Relaxed structures from a DFT study of these cases:
- rutile TiO2 with 1 Y for Ti and 1 Ta for Ti in 8 formula units; lowest arrangement found, stress-free
- anatase TiO2 with 1 Y for Ti and 1 Ta for Ti in 8 formula units; lowest arrangement found, stress-free
- α-PbO2-type TiO2 with 1 Y for Ti and 1 Ta for Ti in 8 formula units; lowest arrangement found, stress-free

They can include metastable forms, forms that only their symmetry keeps from distorting, and reference structures, such as a clean host or a free molecule. Many lattices were held, and may come from another functional. Learned potentials proposed many of the starting structures, and made any amorphous part.

A crystal, started in the rutile structure (TaTi6YO16), loosely relaxed in PBEsol with the lattice free:
{"group": "Cm", "cell": {"a": 13.878, "b": 6.506, "c": 6.785, "beta": 119.16}, "sites": [["O", "2a", 0.1193, 0, 0.9242], ["O", "2a", 0.1222, 0.5, 0.7995], ["O", "2a", 0.1238, 0.5, 0.4402], ["O", "2a", 0.1256, 0, 0.3053], ["O", "2a", 0.3706, 0.5, 0.0636], ["O", "2a", 0.3717, 0.5, 0.6689], ["O", "2a", 0.3751, 0, 0.1823], ["O", "2a", 0.379, 0, 0.5685], ["O", "4b", 0.0038, 0.1943, 0.4991], ["O", "4b", 0.2442, 0.1929, 0.7458], ["O", "4b", 0.2685, 0.2952, 0.2642], ["O", "4b", 0.478, 0.2079, 0.9808], ["Ta", "2a", 0.2548, 0.5, 0.7373], ["Ti", "2a", 0.0027, 0.5, 0.5127], ["Ti", "2a", 0.0062, 0, 0.0111], ["Ti", "2a", 0.1192, 0, 0.6493], ["Ti", "2a", 0.26, 0, 0.2863], ["Ti", "2a", 0.3707, 0, 0.908], ["Ti", "2a", 0.3769, 0.5, 0.3569], ["Y", "2a", 0.1228, 0.5, 0.1188]]}

A crystal, started in the rutile structure (TaTi6YO16), relaxed in PBEsol with the lattice free:
{"group": "Cm", "cell": {"a": 13.852, "b": 6.528, "c": 6.771, "beta": 119.08}, "sites": [["O", "2a", 0.1205, 0, 0.9289], ["O", "2a", 0.122, 0, 0.3174], ["O", "2a", 0.1244, 0.5, 0.4337], ["O", "2a", 0.1301, 0.5, 0.8227], ["O", "2a", 0.3692, 0, 0.1696], ["O", "2a", 0.374, 0.5, 0.0516], ["O", "2a", 0.3748, 0.5, 0.6941], ["O", "2a", 0.3752, 0, 0.5611], ["O", "4b", 0.0192, 0.2055, 0.5186], ["O", "4b", 0.2291, 0.2972, 0.2332], ["O", "4b", 0.2539, 0.1946, 0.7492], ["O", "4b", 0.4949, 0.1941, 0.9964], ["Ta", "2a", 0.248, 0, 0.2366], ["Ti", "2a", 0.0117, 0.5, 0.5419], ["Ti", "2a", 0.1146, 0.5, 0.1555], ["Ti", "2a", 0.1272, 0, 0.5977], ["Ti", "2a", 0.2547, 0.5, 0.7674], ["Ti", "2a", 0.3717, 0, 0.8792], ["Ti", "2a", 0.4957, 0.5, 0.9777], ["Y", "2a", 0.3749, 0.5, 0.3727]]}

A crystal, started in the rutile structure (TaTi6YO16), relaxed in r2SCAN+rVV10 with the lattice free:
{"group": "Cm", "cell": {"a": 13.872, "b": 6.526, "c": 6.736, "beta": 118.87}, "sites": [["O", "2a", 0.1209, 0, 0.9275], ["O", "2a", 0.1222, 0, 0.3181], ["O", "2a", 0.1251, 0.5, 0.4337], ["O", "2a", 0.1295, 0.5, 0.8236], ["O", "2a", 0.37, 0, 0.172], ["O", "2a", 0.3739, 0.5, 0.0514], ["O", "2a", 0.375, 0.5, 0.695], ["O", "2a", 0.375, 0, 0.5628], ["O", "4b", 0.0191, 0.2061, 0.5187], ["O", "4b", 0.2293, 0.2967, 0.2332], ["O", "4b", 0.2538, 0.1946, 0.7501], ["O", "4b", 0.4951, 0.1942, 0.9964], ["Ta", "2a", 0.2474, 0, 0.2347], ["Ti", "2a", 0.0114, 0.5, 0.5398], ["Ti", "2a", 0.1149, 0.5, 0.1521], ["Ti", "2a", 0.127, 0, 0.6012], ["Ti", "2a", 0.2539, 0.5, 0.7658], ["Ti", "2a", 0.3718, 0, 0.8754], ["Ti", "2a", 0.4952, 0.5, 0.9798], ["Y", "2a", 0.3749, 0.5, 0.3731]]}

A crystal, started in the rutile structure (TaTi6YO16), relaxed in LDA with the lattice free:
{"group": "Cm", "cell": {"a": 13.732, "b": 6.487, "c": 6.665, "beta": 118.96}, "sites": [["O", "2a", 0.1205, 0, 0.9248], ["O", "2a", 0.1223, 0, 0.3179], ["O", "2a", 0.1253, 0.5, 0.4341], ["O", "2a", 0.1291, 0.5, 0.8245], ["O", "2a", 0.3728, 0, 0.176], ["O", "2a", 0.3738, 0.5, 0.694], ["O", "2a", 0.3746, 0.5, 0.0529], ["O", "2a", 0.3748, 0, 0.5648], ["O", "4b", 0.0192, 0.2064, 0.5192], ["O", "4b", 0.2293, 0.2973, 0.232], ["O", "4b", 0.254, 0.195, 0.752], ["O", "4b", 0.4951, 0.1948, 0.9957], ["Ta", "2a", 0.2474, 0, 0.2336], ["Ti", "2a", 0.01, 0.5, 0.5358], ["Ti", "2a", 0.1148, 0.5, 0.149], ["Ti", "2a", 0.1276, 0, 0.6042], ["Ti", "2a", 0.2525, 0.5, 0.7644], ["Ti", "2a", 0.3723, 0, 0.8738], ["Ti", "2a", 0.4946, 0.5, 0.9812], ["Y", "2a", 0.3752, 0.5, 0.374]]}

A crystal, started in the columbite structure (TaTi6YO16), loosely relaxed in PBEsol with the lattice free:
{"group": "C2", "cell": {"a": 9.334, "b": 11.095, "c": 4.967, "beta": 91.5}, "sites": [["O", "4c", 0.1078, 0.9481, 0.3324], ["O", "4c", 0.1147, 0.5655, 0.8317], ["O", "4c", 0.1164, 0.0592, 0.8242], ["O", "4c", 0.1261, 0.4472, 0.365], ["O", "4c", 0.1268, 0.6903, 0.337], ["O", "4c", 0.1323, 0.1987, 0.2993], ["O", "4c", 0.1337, 0.8115, 0.843], ["O", "4c", 0.1565, 0.2954, 0.7884], ["Ta", "2b", 0, 0.1015, 0.5], ["Ti", "2a", 0, 0.9119, 0], ["Ti", "2b", 0, 0.5848, 0.5], ["Ti", "4c", 0.2364, 0.6638, 0.023], ["Ti", "4c", 0.2409, 0.8415, 0.5073], ["Y", "2a", 0, 0.3959, 0]]}

A crystal, started in the columbite structure (TaTi6YO16), loosely relaxed in PBEsol with the lattice free:
{"group": "C2", "cell": {"a": 9.371, "b": 11.138, "c": 4.953, "beta": 91.51}, "sites": [["O", "4c", 0.1091, 0.0558, 0.8305], ["O", "4c", 0.1138, 0.9425, 0.3232], ["O", "4c", 0.116, 0.4381, 0.3367], ["O", "4c", 0.1247, 0.5568, 0.8661], ["O", "4c", 0.1295, 0.8061, 0.802], ["O", "4c", 0.1297, 0.3105, 0.8335], ["O", "4c", 0.1324, 0.1903, 0.3349], ["O", "4c", 0.1597, 0.7064, 0.2959], ["Ta", "2a", 0, 0.4165, 0], ["Ti", "2a", 0, 0.9045, 0], ["Ti", "2b", 0, 0.0903, 0.5], ["Ti", "4c", 0.2359, 0.1609, 0.0037], ["Ti", "4c", 0.2461, 0.8393, 0.4901], ["Y", "2b", 0, 0.6104, 0.5]]}

A crystal, started in the columbite structure (16 O, 1 Ta, 6 Ti and 1 Y atoms), loosely relaxed in PBEsol with the lattice free:
24
Lattice="-0.0331 0.0023 4.9555 4.698 5.5937 -0.0281 -4.6658 5.567 0.0331" pbc="T T T"
O 3.851 5.079 0.164
O -1.278 2.166 0.326
O -1.09 4.92 0.396
O -1.236 7.658 0.38
Ta 0.04 1.024 1.144
Ti -2.292 3.784 1.207
Y 2.352 3.969 1.194
Ti -0.029 6.582 1.29
O 1.284 2.12 2.046
O -3.588 4.927 2.01
O 1.272 7.733 2.064
O 0.84 5.086 2.177
O 3.561 6.216 2.684
O -1.318 3.433 2.812
O -1.138 6.296 2.867
O -1.139 8.994 3.026
Ti 0.114 10.14 3.641
Ti -0.102 4.579 3.694
Ti 2.236 7.345 3.653
Ti -2.277 7.44 3.735
O 1.148 3.433 4.344
O -3.541 6.281 4.509
O 1.33 8.999 4.494
O 1.101 6.233 4.619

A crystal, started in the columbite structure (16 O, 1 Ta, 6 Ti and 1 Y atoms), loosely relaxed in PBEsol with the lattice free:
24
Lattice="0.0456 -0.0082 4.9657 4.6927 5.5962 0.033 -4.648 5.559 -0.0514" pbc="T T T"
O -1.435 7.817 0.185
O 3.637 4.885 0.331
O -1.193 2.068 0.405
O -1.055 4.792 0.361
Ti 2.342 3.76 1.13
Ti 0.133 0.894 1.196
Ti -2.254 3.756 1.241
Y -0.008 6.648 1.233
O 1.293 2.056 2.019
O -3.558 4.859 2.026
O 1.124 4.799 2.07
O 1.529 7.808 2.169
O -1.142 8.921 2.7
O -1.157 3.401 2.865
O 3.728 6.133 2.872
O -1.12 6.119 3.043
Ti -2.345 7.32 3.642
Ti 0.07 4.552 3.674
Ta 2.522 7.34 3.745
Ti 0.05 10.003 3.661
O 1.227 6.133 4.387
O 1.267 3.446 4.522
O -3.557 6.137 4.496
O 1.349 8.932 4.619

A crystal, started in the columbite structure (TaTi6YO16), loosely relaxed in PBEsol with the lattice free:
{"group": "C2", "cell": {"a": 9.341, "b": 11.151, "c": 4.971, "beta": 91.13}, "sites": [["O", "4c", 0.1113, 0.4549, 0.3333], ["O", "4c", 0.1125, 0.5696, 0.8265], ["O", "4c", 0.1158, 0.0769, 0.8296], ["O", "4c", 0.1249, 0.9555, 0.3688], ["O", "4c", 0.1286, 0.1979, 0.3308], ["O", "4c", 0.1311, 0.7059, 0.3117], ["O", "4c", 0.1347, 0.3197, 0.8364], ["O", "4c", 0.158, 0.8065, 0.8043], ["Ta", "2a", 0, 0.4251, 0], ["Ti", "2b", 0, 0.098, 0.5], ["Ti", "2b", 0, 0.6111, 0.5], ["Ti", "4c", 0.2432, 0.1712, 0.0154], ["Ti", "4c", 0.2484, 0.3471, 0.5025], ["Y", "2a", 0, 0.9109, 0]]}

A crystal, started in the columbite structure (16 O, 1 Ta, 6 Ti and 1 Y atoms), relaxed in PBEsol with the lattice free:
24
Lattice="0.16 0.0011 4.9625 4.6465 5.413 0.1506 -4.6427 5.4111 -0.1474" pbc="T T T"
O -1.284 7.578 0.037
O 1.205 8.363 0.267
O -1.144 2.1 0.489
O -1.024 4.891 0.47
O 3.455 4.864 0.689
Ti 2.2 3.665 1.242
Ti 0.023 0.836 1.306
Ta 0.024 6.735 1.306
Ti -2.154 3.66 1.365
O -3.42 4.857 1.911
O 1.183 2.102 2.116
O 1.062 4.896 2.134
O -1.161 8.368 2.343
O 1.328 7.578 2.575
O -0.994 5.988 2.859
O -1.238 3.364 3.07
O 3.642 5.981 3.09
Ti -2.385 7.102 3.531
Ti 0.099 4.511 3.785
Y 0.103 9.459 3.787
Ti 2.589 7.099 4.045
O 1.439 3.367 4.496
O -3.44 5.981 4.478
O 1.193 5.987 4.711

A crystal, started in the columbite structure (TaTi6YO16), loosely relaxed in r2SCAN+rVV10 with the lattice free:
{"group": "C2", "cell": {"a": 9.29, "b": 10.843, "c": 4.975, "beta": 93.57}, "sites": [["O", "4c", 0.1099, 0.546, 0.3378], ["O", "4c", 0.1149, 0.4444, 0.8185], ["O", "4c", 0.1165, 0.9446, 0.8368], ["O", "4c", 0.1223, 0.8037, 0.3434], ["O", "4c", 0.1278, 0.0484, 0.3545], ["O", "4c", 0.1322, 0.2241, 0.7187], ["O", "4c", 0.136, 0.2979, 0.2536], ["O", "4c", 0.1412, 0.6869, 0.8644], ["Ta", "2b", 0, 0.3758, 0.5], ["Ti", "2a", 0, 0.5807, 0], ["Ti", "2b", 0, 0.9203, 0.5], ["Ti", "4c", 0.2328, 0.8415, 0.0351], ["Ti", "4c", 0.2348, 0.6589, 0.5255], ["Y", "2a", 0, 0.1232, 0]]}

A crystal, started in the columbite structure (16 O, 1 Ta, 6 Ti and 1 Y atoms), loosely relaxed in LDA with the lattice free:
24
Lattice="0.1625 0.0013 4.9274 4.6128 5.3484 0.1533 -4.6093 5.3467 -0.1495" pbc="T T T"
O -1.278 7.497 0.017
O 1.189 8.251 0.288
O -1.127 2.094 0.485
O -1.014 4.849 0.475
O 3.424 4.821 0.681
Ti 2.176 3.615 1.224
Ti 0.023 0.816 1.296
Ta 0.024 6.655 1.297
Ti -2.129 3.61 1.365
O -3.389 4.812 1.9
O 1.169 2.095 2.101
O 1.054 4.853 2.112
O -1.143 8.257 2.304
O 1.323 7.497 2.577
O -0.985 5.909 2.85
O -1.227 3.319 3.053
O 3.619 5.895 3.069
Ti -2.372 7.014 3.497
Ti 0.1 4.467 3.759
Y 0.105 9.334 3.761
Ti 2.579 7.01 4.027
O -3.413 5.896 4.444
O 1.433 3.322 4.46
O 1.189 5.907 4.668
